Relaxed structures from a DFT study of the reaction O-Hf(MeCp)2(OMe)* + H → O-Hf(MeCp)2* + MeOH (ligand's removal by a hydrogen atom; following O-H* + Hf(MeCp)2Me(OMe) → O-Hf(MeCp)2(OMe)* + CH4; the grafted Hf is bonded to one O of the surface) on α-cristobalite SiO2(101) with 4.9 single silanols per nm²

They can include metastable forms and reference structures, such as a clean host or a free molecule. Learned potentials proposed many of the starting structures, and made any amorphous part.

A slab (C12H29HfO64Si32, net moment 1 μB), relaxed in r2SCAN+rVV10 with the first 40 atoms held:
138
Lattice="12.8567 0 0 -2.0524 12.6918 0 0 0 25" pbc="T T F"
H 7.08 2.814 6
H 3.353 5.987 6
H -0.375 9.16 6
H 8.755 12.333 6
H 1.73 0.184 6.474
H 10.859 3.357 6.474
H 7.132 6.53 6.474
H 3.405 9.703 6.474
O 5.86 1.102 7.332
O 2.133 4.275 7.332
O 11.262 7.448 7.332
O 7.535 10.621 7.332
Si 6.589 2.542 7.355
Si 2.862 5.715 7.355
Si -0.866 8.888 7.355
Si 8.264 12.061 7.355
Si 2.254 0.295 7.843
O 9.267 0.518 7.774
Si 11.383 3.467 7.843
O 5.539 3.691 7.774
Si 7.656 6.64 7.843
O 1.812 6.864 7.774
Si 3.929 9.813 7.843
O 10.941 10.037 7.774
O 0 2.816 7.898
O 9.129 5.989 7.898
O 5.402 9.162 7.898
O 1.675 12.335 7.898
Si 5.232 0.017 8.345
O 2.383 1.84 8.29
Si 1.505 3.19 8.345
O 11.512 5.013 8.29
Si 10.634 6.363 8.345
O 7.785 8.186 8.29
Si 6.907 9.536 8.345
O 4.058 11.358 8.29
O 7.806 2.577 8.414
O 4.078 5.75 8.414
O 0.351 8.923 8.414
O 9.481 12.096 8.414
Si 9.108 1.723 8.844
O 10.408 2.679 8.862
Si 5.377 4.891 8.855
O 6.679 5.847 8.863
Si 1.647 8.064 8.852
O 2.953 9.016 8.865
Si 10.78 11.238 8.853
O -0.774 12.193 8.864
O 5.272 0.651 9.827
O 1.527 3.826 9.825
O 10.68 7.006 9.818
O 6.886 10.147 9.847
O 8.935 1.149 10.339
O 1.419 7.49 10.344
O 5.187 4.311 10.352
O 10.582 10.676 10.356
O 0.072 2.15 11.235
O 9.165 5.363 11.201
Si 9.982 6.761 11.243
O 1.771 11.64 11.196
Si 4.597 0.375 11.262
Si 0.858 3.568 11.264
O 5.468 8.514 11.347
Si 6.257 9.929 11.322
O 8.98 7.984 11.55
O 3.554 1.569 11.588
O -0.165 4.769 11.602
O 5.267 11.144 11.704
Si 9.394 1.395 11.867
Si 5.649 4.508 11.893
Si 1.909 7.667 11.877
Si 11.063 10.872 11.891
O 7.131 3.913 12.137
O 3.37 7.022 12.067
O -0.318 10.262 12.111
O 10.852 0.762 12.156
O 9.537 2.965 12.224
Si 8.673 4.322 12.348
O 5.748 6.068 12.288
O 2.043 9.228 12.276
Si 1.232 10.621 12.341
O -1.684 12.434 12.29
O 5.718 0.385 12.421
Si 12.404 1.127 12.384
O 2.02 3.573 12.39
O 11.124 6.75 12.387
Si 4.892 7.434 12.414
O 7.446 9.929 12.423
Si 3.336 2.694 12.735
Si -0.41 5.891 12.746
Si 8.772 9.059 12.744
O 8.312 0.665 12.803
O 4.61 3.686 12.826
O 0.857 6.892 12.835
O 10.024 10.08 12.842
Si 5.034 12.294 12.836
O -0.23 1.831 13.841
O 8.903 5.024 13.806
O 1.443 11.34 13.794
O 4.931 8.024 13.922
H 9.812 4.996 14.139
O 8.533 8.273 14.145
H 2.354 11.363 14.116
H 3.283 1.044 14.244
H 0.672 1.783 14.188
O 2.992 1.959 14.151
O -0.767 5.162 14.159
H 8.664 7.317 14.15
H -0.407 4.279 14.302
H 5.739 8.427 14.26
O 4.849 11.704 14.305
H 7.963 12.014 14.257
H 8.329 1.842 14.972
H 10.031 2.185 15.238
C 7.791 11.97 15.322
H 2.931 9.685 15.431
C 9.135 1.763 15.703
H 8.347 9.861 15.824
H 4.707 0.233 15.895
C 9.396 0.353 16.128
C 7.964 10.818 16.142
Hf 5.565 11.25 16.134
C 3.433 9.991 16.338
H 1.304 11.913 16.416
H 8.874 2.381 16.563
H 4.785 8.253 16.703
C 2.278 12.303 16.714
C 4.455 9.241 16.985
C 3.224 11.192 17.051
C 7.639 11.196 17.468
C 7.227 12.551 17.453
H 4.191 0.269 17.572
C 4.853 9.975 18.13
C 4.124 11.189 18.151
H 8.973 0.446 18.308
H 7.691 10.559 18.337
H 5.587 9.666 18.856
H 4.194 11.966 18.897

A slab (C12H29HfO64Si32, net moment 1 μB), relaxed in r2SCAN+rVV10 with the first 40 atoms held:
138
Lattice="12.8567 0 0 -2.0524 12.6918 0 0 0 25" pbc="T T F"
H 7.08 2.814 6
H 3.353 5.987 6
H -0.375 9.16 6
H 8.755 12.333 6
H 1.73 0.184 6.474
H 10.859 3.357 6.474
H 7.132 6.53 6.474
H 3.405 9.703 6.474
O 5.86 1.102 7.332
O 2.133 4.275 7.332
O 11.262 7.448 7.332
O 7.535 10.621 7.332
Si 6.589 2.542 7.355
Si 2.862 5.715 7.355
Si -0.866 8.888 7.355
Si 8.264 12.061 7.355
Si 2.254 0.295 7.843
O 9.267 0.518 7.774
Si 11.383 3.467 7.843
O 5.539 3.691 7.774
Si 7.656 6.64 7.843
O 1.812 6.864 7.774
Si 3.929 9.813 7.843
O 10.941 10.037 7.774
O 0 2.816 7.898
O 9.129 5.989 7.898
O 5.402 9.162 7.898
O 1.675 12.335 7.898
Si 5.232 0.017 8.345
O 2.383 1.84 8.29
Si 1.505 3.19 8.345
O 11.512 5.013 8.29
Si 10.634 6.363 8.345
O 7.785 8.186 8.29
Si 6.907 9.536 8.345
O 4.058 11.358 8.29
O 7.806 2.577 8.414
O 4.078 5.75 8.414
O 0.351 8.923 8.414
O 9.481 12.096 8.414
Si 9.11 1.722 8.847
Si 5.379 4.893 8.849
Si 1.647 8.062 8.849
O 10.407 2.681 8.862
O 6.68 5.849 8.862
O 2.951 9.018 8.865
Si 10.78 11.238 8.853
O -0.775 12.193 8.864
O 5.219 0.635 9.844
O 1.527 3.845 9.814
O 10.671 7.014 9.818
O 6.915 10.161 9.835
O 8.951 1.15 10.346
O 5.206 4.309 10.345
O 1.428 7.452 10.327
O 10.584 10.666 10.351
O 0.087 2.163 11.225
Si 0.85 3.592 11.248
O 9.172 5.385 11.222
Si 4.594 0.416 11.319
Si 9.986 6.785 11.251
O 5.439 8.566 11.31
Si 6.256 9.963 11.295
O 1.734 11.703 11.33
O -0.188 4.784 11.579
O 8.984 8.006 11.572
O 5.284 11.203 11.627
O 3.594 1.637 11.688
Si 9.424 1.402 11.872
Si 5.681 4.56 11.872
Si 1.927 7.649 11.853
Si 11.072 10.869 11.883
O 3.393 7.013 12.056
O -0.324 10.232 12.112
O 10.884 0.778 12.169
O 9.554 2.976 12.217
O 7.145 3.935 12.151
O 5.81 6.129 12.212
O 2.061 9.217 12.201
O -1.654 12.436 12.256
O 5.768 0.43 12.429
Si 12.443 1.13 12.376
O 2.009 3.63 12.371
Si 8.692 4.332 12.361
O 11.136 6.778 12.39
Si 4.909 7.463 12.377
O 7.427 9.956 12.416
Si 1.225 10.584 12.39
Si -0.405 5.902 12.732
Si 8.756 9.096 12.749
O 8.355 0.677 12.828
Si 3.343 2.814 12.775
O 4.615 3.81 12.831
O 0.877 6.883 12.822
O 10.011 10.113 12.843
Si 5.071 12.303 12.806
O -0.159 1.82 13.833
O 8.932 5.003 13.831
O 4.976 8.04 13.889
O 1.438 11.125 13.909
H 9.851 4.988 14.139
O -0.764 5.167 14.144
H 0.751 1.784 14.163
O 2.951 2.237 14.244
H 8.702 7.405 14.22
O 8.47 8.339 14.159
H 5.813 8.404 14.194
O 4.94 11.632 14.245
H 6.425 2.439 14.293
H -0.375 4.298 14.298
H 2.274 10.871 14.314
H 8.007 11.918 14.512
H 3.598 1.803 14.809
H 4.715 0.296 14.976
H 9.854 1.969 15.071
C 6.411 2.721 15.346
H 5.672 3.521 15.456
H 7.387 3.14 15.592
C 7.733 11.873 15.557
C 5.165 0.499 15.938
H 7.324 9.714 15.861
C 10.082 1.711 16.107
Hf 5.329 12.177 16.131
C 6.079 1.558 16.225
H 11.159 1.839 16.241
C 7.355 10.715 16.264
C 9.676 0.306 16.423
H 9.575 2.426 16.757
C 3.034 12.331 17.066
H 2.424 11.445 17.154
C 6.52 1.353 17.559
C 7.014 11.096 17.588
C 7.212 12.496 17.691
C 5.926 0.178 18.069
H 7.216 1.991 18.083
H 6.711 10.431 18.382
H 9.109 0.401 18.577
H 4.045 12.442 19.045

A slab (C12H29HfO64Si32, net moment 1 μB), relaxed in r2SCAN+rVV10 with the first 40 atoms held:
138
Lattice="12.8567 0 0 -2.0524 12.6918 0 0 0 25" pbc="T T F"
H 7.08 2.814 6
H 3.353 5.987 6
H -0.375 9.16 6
H 8.755 12.333 6
H 1.73 0.184 6.474
H 10.859 3.357 6.474
H 7.132 6.53 6.474
H 3.405 9.703 6.474
O 5.86 1.102 7.332
O 2.133 4.275 7.332
O 11.262 7.448 7.332
O 7.535 10.621 7.332
Si 6.589 2.542 7.355
Si 2.862 5.715 7.355
Si -0.866 8.888 7.355
Si 8.264 12.061 7.355
Si 2.254 0.295 7.843
O 9.267 0.518 7.774
Si 11.383 3.467 7.843
O 5.539 3.691 7.774
Si 7.656 6.64 7.843
O 1.812 6.864 7.774
Si 3.929 9.813 7.843
O 10.941 10.037 7.774
O 0 2.816 7.898
O 9.129 5.989 7.898
O 5.402 9.162 7.898
O 1.675 12.335 7.898
Si 5.232 0.017 8.345
O 2.383 1.84 8.29
Si 1.505 3.19 8.345
O 11.512 5.013 8.29
Si 10.634 6.363 8.345
O 7.785 8.186 8.29
Si 6.907 9.536 8.345
O 4.058 11.358 8.29
O 7.806 2.577 8.414
O 4.078 5.75 8.414
O 0.351 8.923 8.414
O 9.481 12.096 8.414
Si 9.107 1.722 8.849
O 10.408 2.678 8.862
Si 5.377 4.889 8.854
O 6.678 5.847 8.864
Si 1.648 8.065 8.854
O 2.954 9.017 8.865
Si 10.781 11.239 8.852
O -0.774 12.194 8.864
O 5.274 0.661 9.818
O 1.525 3.844 9.816
O 10.685 7.01 9.816
O 6.87 10.143 9.85
O 8.933 1.155 10.349
O 5.187 4.289 10.345
O 1.431 7.507 10.355
O 10.591 10.68 10.356
O 0.092 2.166 11.238
O 9.157 5.377 11.189
Si 9.977 6.774 11.237
O 1.798 11.661 11.23
Si 4.609 0.403 11.257
Si 0.859 3.593 11.257
Si 6.253 9.948 11.336
O 5.454 8.538 11.386
O 8.982 8.003 11.535
O 3.548 1.59 11.557
O -0.17 4.788 11.596
O 5.275 11.175 11.718
Si 9.407 1.404 11.877
Si 5.654 4.49 11.884
Si 1.911 7.688 11.891
Si 11.078 10.882 11.888
O 10.87 0.779 12.148
O 7.139 3.908 12.136
O 3.371 7.044 12.097
O -0.299 10.286 12.113
O 9.549 2.979 12.22
O 5.753 6.056 12.248
Si 8.68 4.332 12.339
O 2.05 9.246 12.303
O -1.674 12.445 12.287
O 5.75 0.462 12.392
Si 12.419 1.141 12.384
O 2.034 3.62 12.369
O 11.114 6.763 12.387
Si 4.903 7.42 12.427
O 7.462 9.958 12.417
Si 1.248 10.643 12.371
Si 3.324 2.705 12.71
Si -0.416 5.908 12.742
Si 8.778 9.076 12.734
O 8.344 0.677 12.838
O 4.619 3.671 12.832
O 0.848 6.911 12.836
O 10.047 10.078 12.837
Si 5.037 12.335 12.84
O -0.207 1.841 13.842
O 8.918 5.042 13.792
O 1.445 11.37 13.825
O 5.017 7.94 13.958
H 3.143 0.994 14.141
O 2.927 1.935 14.096
H 9.827 4.997 14.125
O 8.512 8.285 14.127
H 0.709 1.829 14.156
O -0.773 5.173 14.154
H 8.792 7.363 14.177
H 2.325 11.286 14.219
H -0.416 4.289 14.294
O 4.805 11.767 14.306
H 5.887 7.894 14.368
H 8.223 11.892 14.443
H 7.273 2.599 14.566
H 6.604 9.698 14.966
H 5.024 1.231 15.138
H 9.446 11.228 15.519
C 8.53 11.827 15.489
C 7.45 2.759 15.63
H 10.827 0.141 15.832
H 8.527 2.724 15.804
H 7.11 3.772 15.865
C 6.631 10.12 15.955
C 5.512 1.105 16.091
C 7.469 11.198 16.333
Hf 5.125 12.001 16.274
C 6.72 1.75 16.453
C 5.784 9.782 17.045
H 5.054 8.988 17.067
C 5.095 0.263 17.158
H 2.141 12.363 17.199
C 7.143 11.517 17.678
C 7.042 1.314 17.764
C 6.122 10.646 18.118
C 6.044 0.414 18.202
H 7.908 1.627 18.33
H 7.606 12.301 18.26
H 5.662 10.651 19.094
H 3.967 12.6 19.155
